Relaxed crystal structures

Cu7PS6 (P213), relaxed in HSE06:
{"group": "P2_13", "cell": {"a": 9.705}, "sites": [["Cu", "4a", 0.1113, 0.1113, 0.1113], ["Cu", "12b", 0.0117, 0.3438, 0.3244], ["Cu", "12b", 0.0243, 0.7657, 0.7527], ["P", "4a", 0.496, 0.496, 0.496], ["S", "4a", 0.2418, 0.2418, 0.2418], ["S", "4a", 0.6185, 0.6185, 0.6185], ["S", "4a", 0.9827, 0.9827, 0.9827], ["S", "12b", 0.1184, 0.6326, 0.1181]]}

RbBaPS4 (Pnma), relaxed in HSE06:
{"group": "Pnma", "cell": {"a": 12.075, "b": 6.817, "c": 9.938}, "sites": [["Rb", "4c", 0.0997, 0.25, 0.1543], ["Ba", "4c", 0.1461, 0.25, 0.6106], ["P", "4c", 0.3275, 0.25, 0.8904], ["S", "4c", 0.4188, 0.25, 0.0635], ["S", "4c", 0.4236, 0.25, 0.7212], ["S", "8d", 0.2291, 0.0074, 0.884]]}

CuIn2PS2 (I-4m2), relaxed in HSE06:
{"group": "I-4m2", "cell": {"a": 4.048, "c": 16.78}, "sites": [["Cu", "2a", 0, 0, 0], ["In", "4e", 0, 0, 0.34], ["P", "2c", 0, 0.5, 0.25], ["S", "4f", 0, 0.5, 0.5725]]}

CsInP2S7 (C2), relaxed in HSE06:
{"group": "C2", "cell": {"a": 8.863, "b": 10.099, "c": 7.099, "beta": 97.53}, "sites": [["Cs", "2a", 0, 0, 0], ["In", "2b", 0, 0.5817, 0.5], ["P", "4c", 0.1965, 0.2405, 0.5766], ["S", "2b", 0, 0.1192, 0.5], ["S", "4c", 0.1428, 0.4028, 0.7209], ["S", "4c", 0.1747, 0.6214, 0.2364], ["S", "4c", 0.1971, 0.7645, 0.6546]]}

Li10SiP2S12 (P1), relaxed in HSE06:
{"group": "P1", "cell": {"a": 8.656, "b": 8.723, "c": 12.939, "alpha": 91.17, "beta": 90.06, "gamma": 90.13}, "sites": [["Li", "1a", 0, 0, 0], ["Li", "1a", -0.0053, 0.0256, 0.5101], ["Li", "1a", 0.007, 0.5568, 0.6645], ["Li", "1a", 0.2271, 0.7986, 0.2679], ["Li", "1a", 0.2425, 0.271, 0.5534], ["Li", "1a", 0.272, 0.2391, 0.0573], ["Li", "1a", 0.474, 0.5226, 0.3712], ["Li", "1a", 0.4955, 0.54, 0.6461], ["Li", "1a", 0.5066, 0.0212, 0.8058], ["Li", "1a", 0.4936, 0.0299, 0.5242], ["Li", "1a", 0.505, 0.4909, 0.8581], ["Li", "1a", 0.5202, 0.0138, 0.2034], ["Li", "1a", 0.5297, 0.4934, 0.1472], ["Li", "1a", 0.7269, 0.7733, 0.939], ["Li", "1a", 0.7344, 0.7881, 0.4622], ["Li", "1a", 0.9697, 0.092, 0.2569], ["Li", "1a", 0.9545, 0.5235, 0.4271], ["Li", "1a", 0.9717, 0.0261, 0.759], ["Li", "1a", 0.989, 0.4991, 0.8712], ["Li", "1a", 0.9964, 0.4898, 0.1699], ["Si", "1a", 0.2573, 0.2609, 0.3223], ["Si", "1a", 0.75, 0.7583, 0.6916], ["P", "1a", 0.2433, 0.2756, 0.8189], ["P", "1a", 0.242, 0.7808, 0.5051], ["P", "1a", 0.7488, 0.2443, 0.0086], ["P", "1a", 0.7592, 0.7593, 0.1977], ["S", "1a", 0.0503, 0.2965, 0.7285], ["S", "1a", 0.0442, 0.2591, 0.4077], ["S", "1a", 0.0509, 0.7893, 0.4116], ["S", "1a", 0.2406, 0.0679, 0.8888], ["S", "1a", 0.2429, 0.5778, 0.5785], ["S", "1a", 0.2472, 0.0717, 0.2148], ["S", "1a", 0.2383, 0.9638, 0.6046], ["S", "1a", 0.2495, 0.4502, 0.9267], ["S", "1a", 0.2688, 0.4671, 0.2345], ["S", "1a", 0.4329, 0.7974, 0.4123], ["S", "1a", 0.4394, 0.2824, 0.7301], ["S", "1a", 0.4503, 0.2596, 0.4221], ["S", "1a", 0.5449, 0.7409, 0.7801], ["S", "1a", 0.5584, 0.2304, 0.0981], ["S", "1a", 0.5688, 0.7678, 0.1043], ["S", "1a", 0.7444, 0.4483, 0.9367], ["S", "1a", 0.7471, 0.9412, 0.2992], ["S", "1a", 0.7529, 0.9716, 0.6126], ["S", "1a", 0.7506, 0.5557, 0.2755], ["S", "1a", 0.7619, 0.0626, 0.9055], ["S", "1a", 0.7567, 0.5717, 0.581], ["S", "1a", 0.9439, 0.7488, 0.7925], ["S", "1a", 0.9472, 0.2339, 0.0954], ["S", "1a", 0.9593, 0.7602, 0.1131]]}

Li10SiP2S12 (P42mc), relaxed in HSE06:
{"group": "P4_2mc", "cell": {"a": 8.746, "c": 12.532}, "sites": [["Li", "8f", 0.2361, 0.2718, 0.295], ["Li", "8f", 0.2568, 0.2785, 0.0375], ["Li", "2a", 0, 0, 0.9325], ["Li", "2b", 0.5, 0.5, 0.5462], ["Si", "2b", 0.5, 0.5, 0.2989], ["P", "2a", 0, 0, 0.6791], ["P", "2c", 0, 0.5, 0.4967], ["S", "4d", 0.1918, 0, 0.2707], ["S", "4d", 0.1943, 0, 0.5865], ["S", "4d", 0.3064, 0, 0.9049], ["S", "4e", 0.2993, 0.5, 0.8975], ["S", "4e", 0.3017, 0.5, 0.2002], ["S", "4e", 0.1892, 0.5, 0.591]]}

CuIn2PS2 (Cm), relaxed in HSE06:
{"group": "Cm", "cell": {"a": 13.338, "b": 4.057, "c": 5.621, "beta": 114.83}, "sites": [["Cu", "2a", 0, 0, 0], ["In", "2a", 0.3413, 0, 0.3368], ["In", "2a", 0.6707, 0, 0.6424], ["S", "2a", 0.5041, 0, 0.2218], ["P", "2a", 0.8497, 0, 0.6035], ["S", "2a", 0.1622, 0, 0.9102]]}
